Relaxed structures from a DFT study of these cases:
- F on Si's site in TiSi2 (Fddd)
- interstitial F in TiSi2 (Fddd)
- off-center F on Ti's site in TiSi2 (Fddd)

They can include metastable forms and reference structures, such as a clean host or a free molecule. Learned potentials proposed many of the starting structures, and made any amorphous part.

A periodic cell (FSi128Ti64), relaxed in r2SCAN:
193
Lattice="9.5576 8.2293 8.5228 -9.5576 -8.2293 8.5228 9.5576 -8.2293 -8.5228" pbc="T T T"
Si 8.385 -8.974 -6.377
Ti 8.393 -6.194 -6.37
Si 7.168 -9.561 -4.26
Si 7.166 -6.888 -4.264
Si 9.572 -5.444 -4.252
Si 4.75 -5.476 -4.236
Si 3.591 -13.062 -2.131
Ti 3.599 -10.275 -2.14
Si 5.977 -8.948 -2.133
Si 3.589 -7.499 -2.136
Si 8.367 -7.509 -2.131
Ti 5.978 -6.17 -2.134
Ti 10.755 -6.18 -2.128
Si 3.579 -4.82 -2.12
Si 8.365 -4.84 -2.131
Si 13.144 -4.846 -2.132
Si 5.973 -3.389 -2.13
Si 10.757 -3.41 -2.121
Ti 3.584 -2.053 -2.126
Ti 8.357 -2.061 -2.129
Ti 13.13 -2.074 -2.141
Si 0.097 -15.368 0.007
Si 2.402 -13.684 0.002
Ti 0.086 -12.225 -0.019
Si 2.457 -10.97 0.01
Si 4.793 -9.557 -0.001
Si 0.02 -9.498 -0.009
Ti 2.399 -8.213 -0.007
Ti 7.173 -8.226 -0.001
Si 0.009 -6.872 -0.005
Si 4.784 -6.889 -0.006
Si 9.558 -6.896 -0.002
Si 2.396 -5.452 -0.001
Si 11.95 -5.46 -0.003
Si 7.167 -5.449 -0.006
Ti 0.003 -4.118 0
Ti 4.783 -4.114 0
Ti 9.556 -4.12 -0.002
Si 2.399 -2.787 0.006
Si 7.165 -2.782 0.002
Si 11.941 -2.796 -0.001
Si 0.017 -1.401 0.002
Si 14.316 -1.387 -0.003
Si 4.786 -1.34 0.008
Si 9.541 -1.344 0.001
Ti 16.725 -0.073 0.001
Ti 2.414 -0.024 0.008
Ti 7.166 -0.002 0.004
Ti 11.905 -0.037 -0.007
Si 1.212 -13.064 2.133
Si 3.605 -11.622 2.139
Ti 1.208 -10.272 2.12
Ti 5.98 -10.282 2.132
Si -1.192 -8.907 2.122
Si 3.591 -8.947 2.123
Si 8.366 -8.947 2.134
Si 1.195 -7.503 2.122
Si 5.974 -7.507 2.126
Ti -1.194 -6.169 2.13
Ti 3.588 -6.171 2.125
Ti 8.362 -6.172 2.116
Si 1.198 -4.833 2.13
Si 5.972 -4.842 2.12
Si 10.762 -4.829 2.117
Si -1.192 -3.404 2.131
Si 3.595 -3.396 2.136
Si 8.372 -3.393 2.121
Si 13.144 -3.399 2.125
Ti 1.208 -2.07 2.144
Ti 5.981 -2.065 2.141
Ti 10.753 -2.055 2.126
Ti 15.535 -2.057 2.125
Si 3.597 -0.729 2.146
Si 8.362 -0.719 2.135
Si 13.123 -0.738 2.134
Si 5.977 0.718 2.137
Si 10.745 0.726 2.128
Si 15.523 0.673 2.137
Ti 13.127 2.05 2.131
Ti 3.593 2.061 2.134
Ti 8.362 2.057 2.134
Si -1.16 -11.434 2.212
Si 1.249 0.727 2.159
Si 2.368 -6.874 4.236
Si 9.577 -5.459 4.222
Ti 7.161 -4.102 4.227
Ti -2.373 -12.332 4.27
Ti 2.396 -12.339 4.264
Si -4.785 -11.003 4.272
Si 0.039 -10.995 4.289
Si 4.787 -11.003 4.26
Si -2.385 -9.55 4.27
Si 2.39 -9.557 4.254
Si 7.173 -9.555 4.261
Ti -4.779 -8.227 4.267
Ti -0.001 -8.212 4.26
Ti 4.78 -8.225 4.254
Ti 9.548 -8.217 4.278
Si -2.391 -6.881 4.264
Si 7.165 -6.882 4.252
Si -4.776 -5.449 4.263
Si -0.006 -5.442 4.258
Si 4.776 -5.446 4.258
Ti -2.39 -4.11 4.261
Ti 2.387 -4.107 4.26
Ti 11.957 -4.114 4.251
Si -0.002 -2.775 4.265
Si 4.783 -2.777 4.276
Si 9.565 -2.775 4.255
Si 14.341 -2.779 4.255
Si 2.397 -1.337 4.27
Si 7.179 -1.334 4.272
Si 11.949 -1.336 4.255
Ti 0.011 0.005 4.264
Ti 4.789 -0.005 4.273
Ti 9.561 0.001 4.259
Ti 14.334 0.003 4.257
Si 2.414 1.343 4.277
Si 7.171 1.333 4.263
Si 11.938 1.337 4.257
Si 4.787 2.779 4.265
Si 9.555 2.78 4.262
Ti 7.172 4.118 4.264
Ti 11.944 4.115 4.268
Si 8.435 -4.819 6.249
Si 3.514 -7.537 6.332
Si 1.174 -8.969 6.381
Si 5.961 -8.97 6.381
Si -3.586 -8.949 6.397
Si -5.972 -7.503 6.398
Si -1.204 -7.51 6.392
Si 8.336 -7.415 6.424
Ti -3.586 -6.168 6.393
Ti 1.179 -6.176 6.382
Ti 5.94 -6.195 6.393
Ti 10.743 -6.162 6.403
Si -1.199 -4.834 6.392
Si 3.567 -4.841 6.39
Si -3.58 -3.387 6.392
Si 1.188 -3.394 6.391
Si 6.006 -3.446 6.419
Si 10.804 -3.364 6.374
Ti -1.195 -2.053 6.392
Ti 3.586 -2.062 6.399
Ti 8.382 -2.077 6.407
Si 1.199 -0.726 6.395
Si 5.981 -0.731 6.404
Si 10.768 -0.7 6.384
Si 3.589 0.715 6.4
Si 8.374 0.722 6.389
Ti 5.976 2.051 6.396
Ti 10.757 2.068 6.388
Si 8.364 3.395 6.393
Si 5.971 4.822 6.391
Si 10.754 4.83 6.395
Ti 8.36 6.17 6.392
Si 4.548 -7.067 8.452
Si -4.77 -6.893 8.528
Si -0.014 -6.898 8.52
Si 2.356 -5.452 8.522
Si -2.389 -5.449 8.524
Ti -4.768 -4.113 8.524
Ti -0.005 -4.114 8.524
Ti 4.741 -4.109 8.536
Si -2.387 -2.778 8.523
Si 2.375 -2.775 8.522
Si 7.12 -2.593 8.501
Si -0.002 -1.336 8.525
Si 4.764 -1.313 8.529
Ti 2.387 0 8.528
Ti 7.169 0.049 8.521
Si 4.776 1.338 8.529
Si 7.167 2.777 8.524
Ti 4.777 4.106 8.521
Si 7.167 5.429 8.52
Si 6.516 -5.872 8.812
F 8.046 -5.078 8.894
Si -3.578 -4.835 10.656
Si 1.187 -4.836 10.659
Si -1.195 -3.389 10.655
Si 3.553 -3.378 10.663
Ti 1.191 -2.054 10.658
Ti 5.975 -2.05 10.657
Si 3.577 -0.715 10.663
Si 1.189 0.721 10.659
Si 5.968 0.728 10.662
Ti 3.58 2.059 10.658
Si 5.973 3.4 10.653
Si 5.851 -4.727 10.771
Si 0 -2.773 12.788
Si 2.382 -1.332 12.793
Si 2.385 1.34 12.792
Si 1.195 -0.72 14.916

A periodic cell (FSi128Ti64), relaxed in r2SCAN:
193
Lattice="9.5576 8.2293 8.5228 -9.5576 -8.2293 8.5228 9.5576 -8.2293 -8.5228" pbc="T T T"
Si 8.254 -9.028 -6.354
Si 4.771 -11.012 -4.253
Ti 4.778 -8.23 -4.262
Ti 9.568 -8.203 -4.283
Si 7.156 -6.889 -4.272
Si 7.141 -9.571 -4.238
Si 9.53 -5.418 -4.247
Si 3.575 -13.07 -2.115
Ti 3.58 -10.292 -2.123
Si 5.96 -8.944 -2.122
Si 3.58 -7.51 -2.131
Si 8.367 -7.508 -2.141
Ti 5.971 -6.174 -2.132
Ti 10.738 -6.148 -2.088
Si 3.583 -4.836 -2.134
Si 8.343 -4.823 -2.122
Si 13.123 -4.766 -2.075
Si 5.972 -3.392 -2.13
Si 10.733 -3.37 -2.121
Si 2.358 -13.727 0.038
Ti 4.772 -12.348 0.003
Si 2.384 -11.021 0.005
Si 4.776 -9.569 0.003
Ti 2.388 -8.233 0.001
Ti 7.167 -8.232 -0.007
Si 0.002 -6.89 0.002
Si 4.779 -6.896 -0.003
Si 9.549 -6.904 0.009
Si 2.392 -5.459 -0.002
Si 7.165 -5.457 0
Si 11.945 -5.465 0.022
Ti 0.001 -4.115 0.001
Ti 4.781 -4.125 -0.003
Ti 9.558 -4.119 0.002
Si 2.403 -2.803 -0.012
Si 7.169 -2.78 -0.002
Si 11.945 -2.777 0.003
Si 4.798 -1.349 -0.01
Si 9.558 -1.336 0.003
Si 14.334 -1.332 0.001
Ti 7.17 0.002 0.001
Ti 11.947 0 0.001
Si 0.777 0.385 1.761
Ti -1.223 -14.39 2.105
Si 1.162 -12.923 2.135
Si -1.21 -11.601 2.129
Si 3.59 -11.613 2.131
Ti 1.194 -10.26 2.132
Ti 5.976 -10.284 2.127
Si -1.196 -8.945 2.134
Si 3.587 -8.947 2.132
Si 8.365 -8.95 2.12
Si 1.193 -7.511 2.131
Si 5.975 -7.51 2.123
Ti -1.197 -6.176 2.133
Ti 3.585 -6.178 2.128
Ti 8.362 -6.169 2.13
Si 1.196 -4.852 2.127
Si 5.975 -4.839 2.128
Si 10.749 -4.829 2.137
Si -1.204 -3.409 2.129
Si 3.594 -3.396 2.131
Si 8.363 -3.392 2.128
Si 13.138 -3.393 2.136
Ti 1.195 -2.113 2.121
Ti 5.976 -2.062 2.13
Ti 10.752 -2.056 2.132
Ti 15.517 -2.07 2.135
Si 3.61 -0.757 2.118
Si 8.369 -0.72 2.129
Si 13.137 -0.723 2.133
Si 5.986 0.718 2.141
Si 10.753 0.721 2.132
Si 15.517 0.721 2.127
Ti 8.365 2.058 2.129
Ti 3.563 2.029 2.183
F 1.732 1.049 3.087
Si 7.164 -6.885 4.25
Si 4.936 2.9 4.197
Ti -2.393 -12.338 4.262
Ti 2.39 -12.291 4.271
Si -4.78 -11.009 4.264
Si -0.011 -11.001 4.257
Si 4.789 -10.98 4.265
Si -2.391 -9.56 4.264
Si 7.174 -9.553 4.252
Si 2.388 -9.544 4.265
Ti -4.778 -8.231 4.263
Ti -0.001 -8.222 4.264
Ti 4.781 -8.222 4.258
Si -2.39 -6.888 4.27
Si 2.39 -6.886 4.261
Si -0.002 -5.451 4.259
Si 4.78 -5.455 4.258
Si 9.555 -5.453 4.257
Si -4.781 -5.449 4.273
Ti -2.392 -4.114 4.264
Ti 2.39 -4.129 4.26
Ti 7.171 -4.118 4.256
Ti 11.946 -4.12 4.267
Si -0.005 -2.786 4.261
Si 4.791 -2.8 4.26
Si 9.559 -2.78 4.261
Si 2.414 -1.435 4.265
Si 7.182 -1.343 4.256
Si 11.948 -1.339 4.265
Ti 4.804 -0.012 4.284
Ti 9.562 -0.002 4.263
Si 7.187 1.333 4.265
Si 11.947 1.336 4.261
Si 9.564 2.781 4.258
Si 14.331 2.779 4.262
Ti 11.947 4.114 4.259
Si 2.942 1.712 4.72
Ti -5.975 -10.282 6.39
Ti -1.198 -10.277 6.394
Ti 3.582 -10.286 6.391
Si -3.582 -8.945 6.392
Si 1.19 -8.942 6.394
Si 5.971 -8.947 6.39
Si -5.965 -7.496 6.382
Si -1.195 -7.506 6.395
Si 3.58 -7.512 6.39
Si 8.344 -7.535 6.358
Ti -3.586 -6.17 6.401
Ti 1.194 -6.169 6.39
Ti 5.97 -6.179 6.384
Ti 10.76 -6.164 6.37
Si -1.192 -4.83 6.387
Si 3.586 -4.846 6.39
Si 8.359 -4.836 6.381
Si -3.588 -3.398 6.394
Si 1.198 -3.382 6.389
Si 5.979 -3.407 6.389
Si 10.753 -3.388 6.393
Ti -1.188 -2.051 6.388
Ti 3.6 -2.088 6.399
Ti 8.367 -2.062 6.393
Si 6.015 -0.753 6.4
Si 1.227 -0.677 6.364
Si 10.755 -0.725 6.392
Si 8.368 0.721 6.397
Ti 5.968 2.05 6.394
Ti 10.751 2.055 6.391
Si 8.364 3.386 6.391
Si 5.983 4.849 6.397
Si 10.752 4.832 6.389
Si 3.709 0.534 6.562
Si 9.472 -6.76 8.399
Ti -7.152 -8.262 8.469
Ti 7.168 -8.226 8.517
Si -4.789 -6.892 8.542
Si 0.005 -6.894 8.523
Si 4.773 -6.894 8.518
Si -2.372 -5.462 8.508
Si 2.387 -5.45 8.522
Si 7.134 -5.43 8.513
Ti 0.003 -4.111 8.515
Ti 4.775 -4.112 8.521
Ti 9.541 -4.096 8.516
Si -2.386 -2.773 8.519
Si 2.386 -2.786 8.524
Si 7.164 -2.771 8.525
Si 0.006 -1.334 8.509
Si 4.783 -1.344 8.535
Si 9.553 -1.329 8.523
Ti 7.17 0.005 8.531
Si 7.171 2.776 8.522
Ti 4.785 4.115 8.532
Si 7.161 5.441 8.521
Si 9.559 6.85 8.487
Ti 2.377 -0.012 8.555
Si 4.801 1.372 8.566
Si -3.537 -4.818 10.613
Si 1.194 -4.833 10.65
Si -1.184 -3.384 10.643
Ti 1.196 -2.051 10.649
Ti 3.58 -6.171 10.651
Si 5.963 -4.833 10.655
Si 3.583 -3.393 10.654
Ti 5.972 -2.054 10.659
Si 3.587 -0.72 10.661
Si 1.19 0.731 10.662
Si 5.981 0.713 10.669
Ti 3.583 2.061 10.668
Si 5.969 3.384 10.664
Ti -2.37 -4.096 12.779
Si 0.005 -2.777 12.78
Si 2.392 -1.341 12.779
Ti -0.001 -0.003 12.772
Si 2.392 1.328 12.781
Ti -1.201 -2.059 14.908
Si 1.19 -0.716 14.893

A periodic cell (FSi128Ti64), relaxed in r2SCAN:
193
Lattice="9.5576 8.2293 8.5228 -9.5576 -8.2293 8.5228 9.5576 -8.2293 -8.5228" pbc="T T T"
Si 8.372 -9.017 -6.397
Ti 8.324 -6.312 -6.386
Si 4.778 -11.011 -4.259
Si 7.16 -9.574 -4.258
Ti 4.768 -8.241 -4.253
Si 9.565 -5.471 -4.259
Si 7.15 -6.91 -4.248
Ti 7.144 -4.093 -4.208
Ti 11.96 -4.106 -4.247
Si 3.602 -13.052 -2.148
Ti 3.587 -10.281 -2.13
Si 5.973 -8.948 -2.127
Si 3.58 -7.508 -2.125
Si 8.362 -7.513 -2.131
Ti 5.973 -6.166 -2.129
Ti 10.754 -6.176 -2.132
Si 3.574 -4.83 -2.124
Si 8.374 -4.835 -2.117
Si 13.146 -4.847 -2.126
Si 5.961 -3.386 -2.11
Si 10.772 -3.404 -2.095
Ti 3.579 -2.054 -2.128
Ti 8.362 -2.058 -2.117
Ti 13.141 -2.067 -2.127
Si 0.013 -15.135 -0.009
Si 2.45 -13.735 -0.043
Si 2.4 -11.006 -0.004
Si 4.784 -9.561 0
Ti 2.384 -8.231 0.004
Ti 7.169 -8.232 0.001
Si -0.003 -6.865 0.002
Si 4.78 -6.895 -0.001
Si 9.556 -6.894 -0.001
Si 2.389 -5.452 0.001
Si 7.17 -5.453 0.001
Si 11.941 -5.449 0.002
Ti 4.776 -4.119 0.006
Ti 9.557 -4.117 0.013
Ti 14.332 -4.109 -0.001
Si 2.389 -2.785 0
Si 7.168 -2.781 0.007
Si 11.952 -2.774 0.013
Si 0.01 -1.351 -0.005
Si 4.779 -1.345 0.007
Si 9.559 -1.339 0.005
Si 14.33 -1.34 0.004
Ti 2.397 -0.011 -0.003
Ti 7.176 -0.005 -0.002
Ti 11.944 -0.003 0.001
Ti 16.726 -0.022 0.007
F -0.95 -12.612 1.765
Si 1.469 -13.079 2.084
Si 3.627 -11.601 2.14
Ti 1.215 -10.252 2.14
Ti 5.981 -10.284 2.131
Si 8.367 -8.952 2.129
Si 3.588 -8.944 2.132
Si -1.179 -8.674 2.076
Si 1.209 -7.476 2.133
Si 5.975 -7.507 2.129
Ti 3.585 -6.17 2.128
Ti 8.364 -6.173 2.128
Ti -1.198 -6.108 2.128
Si 1.2 -4.822 2.132
Si 5.976 -4.838 2.128
Si 10.751 -4.837 2.133
Si -1.194 -3.387 2.13
Si 3.585 -3.394 2.131
Si 8.361 -3.396 2.133
Si 13.14 -3.395 2.134
Ti 1.199 -2.065 2.13
Ti 5.975 -2.06 2.133
Ti 10.75 -2.058 2.134
Ti 15.526 -2.064 2.132
Si 3.589 -0.734 2.13
Si 8.366 -0.721 2.132
Si 13.131 -0.729 2.136
Si 1.215 0.714 2.129
Si 5.986 0.717 2.128
Si 10.751 0.721 2.132
Si 15.505 0.689 2.131
Ti 3.63 2.03 2.123
Ti 8.369 2.055 2.129
Ti 13.14 2.053 2.133
Si -1.252 -11.007 2.319
Si -2.388 -6.887 4.248
Si 4.773 -5.443 4.248
Si 0.041 -11.076 4.316
Si 4.794 -11.006 4.27
Si 2.398 -9.552 4.275
Si 7.172 -9.566 4.261
Si -2.411 -9.529 4.297
Ti -4.773 -8.227 4.255
Ti 0.003 -8.231 4.264
Ti 4.782 -8.225 4.261
Si 2.391 -6.886 4.264
Si 7.174 -6.895 4.253
Si 0.006 -5.45 4.266
Si 9.554 -5.451 4.259
Ti -2.388 -4.116 4.262
Ti 2.39 -4.111 4.262
Ti 7.168 -4.117 4.255
Ti 11.946 -4.118 4.259
Si 0.002 -2.775 4.263
Si 4.775 -2.775 4.256
Si 9.556 -2.784 4.258
Si 2.389 -1.339 4.259
Si 7.17 -1.337 4.26
Si 11.94 -1.338 4.265
Ti -0.006 -0.005 4.251
Ti 4.783 -0.001 4.257
Ti 9.558 -0.004 4.263
Si 2.399 1.335 4.256
Si 7.172 1.336 4.258
Si 11.942 1.335 4.264
Si 4.789 2.781 4.262
Si 9.558 2.776 4.261
Si 14.308 2.765 4.282
Ti 7.171 4.116 4.261
Ti 11.94 4.116 4.264
Si 1.192 -8.958 6.398
Si 5.972 -8.958 6.392
Si -3.601 -8.946 6.405
Si -5.969 -7.51 6.387
Si -1.194 -7.503 6.389
Si 3.576 -7.519 6.39
Si 8.357 -7.516 6.393
Ti -3.579 -6.17 6.384
Ti 1.195 -6.175 6.393
Ti 5.952 -6.191 6.36
Ti 10.751 -6.167 6.388
Si -1.193 -4.834 6.393
Si 3.58 -4.84 6.389
Si 8.354 -4.846 6.388
Si -3.579 -3.394 6.392
Si 1.193 -3.394 6.393
Si 5.957 -3.413 6.376
Si 10.769 -3.38 6.379
Ti -1.194 -2.058 6.391
Ti 3.58 -2.062 6.388
Ti 8.365 -2.063 6.389
Si 1.193 -0.72 6.386
Si 5.967 -0.726 6.382
Si 10.747 -0.717 6.4
Si 3.582 0.714 6.386
Si 8.37 0.723 6.387
Ti 5.976 2.05 6.391
Ti 10.752 2.061 6.393
Si 8.364 3.396 6.389
Si 5.978 4.829 6.395
Si 10.749 4.837 6.393
Ti 8.362 6.171 6.392
Si -4.758 -6.905 8.509
Si 0.002 -6.895 8.521
Si 4.766 -6.909 8.515
Si -2.385 -5.455 8.52
Si 2.388 -5.452 8.523
Si 7.086 -5.532 8.451
Ti -4.77 -4.116 8.516
Ti 0.002 -4.116 8.522
Ti 4.772 -4.118 8.518
Ti 9.58 -4.12 8.498
Si -2.386 -2.78 8.523
Si 2.386 -2.776 8.521
Si 7.1 -2.739 8.474
Si 0.001 -1.338 8.521
Si 4.768 -1.323 8.51
Si 9.53 -1.341 8.531
Ti 2.384 0.003 8.519
Ti 7.148 0.04 8.493
Si 4.763 1.349 8.516
Si 7.157 2.793 8.514
Ti 9.556 4.113 8.522
Si 7.166 5.451 8.522
Ti 5.96 -2.049 10.647
Si 5.955 0.749 10.639
Si 5.907 -4.862 10.691
Si -3.572 -4.837 10.651
Si 1.193 -4.838 10.655
Si -1.19 -3.395 10.654
Si 3.572 -3.392 10.653
Ti 1.193 -2.056 10.652
Si 3.575 -0.718 10.652
Si 1.194 0.721 10.652
Ti 3.579 2.062 10.654
Si 5.965 3.409 10.651
Si 0 -2.776 12.784
Si 4.766 -2.791 12.79
Si 2.387 -1.336 12.783
Ti 0 0 12.784
Si 2.389 1.334 12.783
Si 4.779 2.776 12.779
Si 1.195 -0.717 14.911

A periodic cell (FSi128Ti63), relaxed in r2SCAN:
192
Lattice="9.5576 8.2293 8.5228 -9.5576 -8.2293 8.5228 9.5576 -8.2293 -8.5228" pbc="T T T"
Si 8.36 -8.964 -6.393
Ti 8.345 -6.21 -6.389
Si 7.163 -9.566 -4.263
Si 7.165 -6.896 -4.254
Si 4.784 -5.447 -4.267
Si 9.525 -5.403 -4.257
Ti 11.929 -4.134 -4.262
Ti 3.589 -10.273 -2.175
Si 3.581 -13.052 -2.146
Si 5.978 -8.941 -2.133
Si 3.588 -7.504 -2.148
Si 8.365 -7.498 -2.13
Ti 5.974 -6.169 -2.128
Ti 10.745 -6.154 -2.139
Si 3.585 -4.827 -2.136
Si 8.355 -4.812 -2.131
Si 13.141 -4.831 -2.136
Si 5.974 -3.386 -2.131
Si 10.735 -3.374 -2.132
Ti 13.125 -2.057 -2.13
Ti 8.358 -2.049 -2.114
Si 2.303 -10.988 -0.131
Si 2.393 -13.585 0.013
Ti 4.765 -12.326 -0.004
Si 4.745 -9.6 -0.011
Ti 2.401 -8.203 -0.036
Ti 7.168 -8.22 -0.003
Si 0.008 -6.916 0.01
Si 4.775 -6.885 0.005
Si 9.559 -6.892 -0.004
Si 11.947 -5.456 -0.004
Si 2.382 -5.442 -0.005
Si 7.172 -5.444 -0.002
Ti 4.775 -4.116 0
Ti 9.553 -4.117 0.004
Si 2.387 -2.778 -0.001
Si 7.16 -2.781 0.006
Si 11.941 -2.777 -0.002
Si 4.777 -1.337 0.001
Si 9.54 -1.346 0.028
Si 14.331 -1.335 -0.004
Ti 2.388 -0.01 -0.006
Ti 7.163 -0.003 0.008
Ti 11.95 0.008 0.02
Ti 16.724 -0.005 -0.002
Si 0.108 -9.657 0.103
Si 1.115 -13.319 2.12
Si -1.138 -11.653 2.126
Ti 5.967 -10.283 2.13
Si -1.164 -8.95 2.15
Si 8.358 -8.946 2.127
Si 3.685 -8.739 2.061
Si 1.209 -7.526 2.12
Si 5.984 -7.482 2.133
Ti -1.19 -6.169 2.129
Ti 8.361 -6.171 2.129
Ti 3.589 -6.106 2.126
Si 1.191 -4.85 2.131
Si 5.979 -4.83 2.129
Si 10.751 -4.836 2.123
Si -1.194 -3.403 2.131
Si 3.585 -3.379 2.129
Si 8.359 -3.394 2.13
Si 13.145 -3.394 2.116
Ti 1.194 -2.067 2.13
Ti 10.752 -2.06 2.132
Ti 15.53 -2.061 2.124
Ti 5.973 -2.048 2.137
Si 3.58 -0.717 2.135
Si 8.356 -0.717 2.142
Si 13.143 -0.725 2.135
Si 1.187 0.67 2.13
Si 5.972 0.719 2.14
Si 10.752 0.718 2.137
Si 15.527 0.72 2.129
Ti 3.569 2.053 2.138
Ti 8.364 2.054 2.134
Ti 13.143 2.057 2.13
Si 3.852 -11.804 2.211
F 2.335 -10.975 2.48
Ti -2.376 -12.316 4.25
Ti 4.742 -8.257 4.248
Si 2.389 -6.851 4.234
Ti 11.951 -4.118 4.233
Si 9.544 -2.77 4.25
Si 14.339 -2.784 4.244
Si 4.815 -10.998 4.297
Si 0.042 -10.92 4.254
Si -2.378 -9.563 4.271
Si 7.169 -9.567 4.259
Ti -4.781 -8.221 4.266
Ti 0.007 -8.196 4.291
Ti 9.552 -8.23 4.258
Si -2.387 -6.885 4.263
Si 7.164 -6.891 4.263
Si 9.559 -5.454 4.256
Si -0.001 -5.443 4.26
Si 4.783 -5.441 4.264
Ti -2.39 -4.116 4.258
Ti 2.391 -4.101 4.262
Ti 7.168 -4.115 4.26
Si -0.002 -2.775 4.262
Si 4.783 -2.776 4.266
Si 2.389 -1.341 4.264
Si 7.169 -1.34 4.275
Si 11.935 -1.332 4.253
Ti -0.009 -0.01 4.269
Ti 4.778 -0.005 4.27
Ti 9.554 0.004 4.26
Ti 14.336 -0.002 4.259
Si 2.38 1.321 4.275
Si 7.177 1.324 4.273
Si 11.946 1.344 4.26
Si 4.793 2.757 4.266
Si 9.563 2.779 4.264
Ti 7.17 4.106 4.267
Si 2.304 -9.399 4.372
Si 10.742 -3.396 6.334
Ti -5.977 -10.28 6.393
Si 5.965 -8.957 6.391
Si -3.587 -8.943 6.396
Si -5.981 -7.494 6.394
Si -1.203 -7.505 6.412
Si 3.566 -7.513 6.393
Si 8.359 -7.519 6.391
Ti -3.591 -6.166 6.39
Ti 1.189 -6.17 6.39
Ti 5.964 -6.174 6.394
Ti 10.752 -6.16 6.4
Si -1.192 -4.819 6.387
Si 3.582 -4.832 6.393
Si 8.357 -4.835 6.378
Si -3.589 -3.379 6.382
Si 1.197 -3.39 6.394
Si 5.981 -3.394 6.398
Ti 3.587 -2.055 6.396
Ti 8.377 -2.058 6.41
Ti -1.194 -2.049 6.391
Si 1.196 -0.713 6.396
Si 5.981 -0.725 6.402
Si 10.736 -0.735 6.394
Si 3.589 0.724 6.399
Si 8.373 0.706 6.408
Ti 10.754 2.041 6.401
Ti 5.98 2.052 6.4
Si 8.368 3.382 6.394
Si 5.987 4.823 6.405
Si 10.748 4.832 6.39
Ti 8.357 6.167 6.388
Si 1.159 -8.952 6.464
Si -4.783 -6.895 8.526
Si 0.002 -6.889 8.53
Si 4.777 -6.898 8.524
Si 9.558 -6.909 8.517
Si -2.376 -5.454 8.508
Si 7.171 -5.459 8.523
Si 2.39 -5.45 8.521
Ti 9.563 -4.16 8.491
Ti 0 -4.11 8.522
Ti 4.781 -4.122 8.522
Si -2.386 -2.77 8.522
Si 2.394 -2.778 8.527
Si 7.192 -2.788 8.531
Si 0.001 -1.331 8.524
Si 4.783 -1.343 8.533
Ti 2.396 -0.001 8.525
Ti 7.192 -0.03 8.54
Si 4.789 1.329 8.53
Si 7.174 2.769 8.527
Ti 4.779 4.109 8.517
Ti 9.556 4.114 8.522
Si 7.172 5.449 8.525
Si 9.555 6.874 8.521
Si -3.516 -4.894 10.633
Si 5.976 3.387 10.648
Si 1.197 -4.833 10.652
Si 5.987 -4.83 10.652
Si -1.193 -3.392 10.654
Si 3.592 -3.397 10.653
Ti 1.194 -2.057 10.654
Ti 5.996 -2.06 10.658
Si 3.589 -0.72 10.658
Si 1.195 0.719 10.653
Si 5.992 0.707 10.659
Ti 3.585 2.055 10.652
Ti 2.392 -4.11 12.782
Si -0.001 -2.78 12.784
Si 4.776 -2.771 12.781
Si 2.389 -1.334 12.782
Si 2.385 1.337 12.785
Si 4.782 2.779 12.776
Si 1.189 -0.718 14.913
